Relaxed surfaces of Zr2SBr2 (R-3m)

Miller indices refer to the conventional cell with roughly a = 3.5 Å, c = 31.4 Å. A slab's termination, or an adsorbate's site, needn't be the most stable one. Unless it was free, the lattice is the bulk crystal's, which may come from another functional.

A (0001) slab (2 Br, 1 S and 2 Zr atoms), relaxed in r2SCAN+D4:
5
Lattice="3.5092 0 0 -1.7546 3.0391 0 0 0 22.0853" pbc="T T F"
Br 0 0 7.5
Zr 1.755 1.013 9.355
S 0 0 11.043
Zr 0 2.026 12.731
Br 0 0 14.585
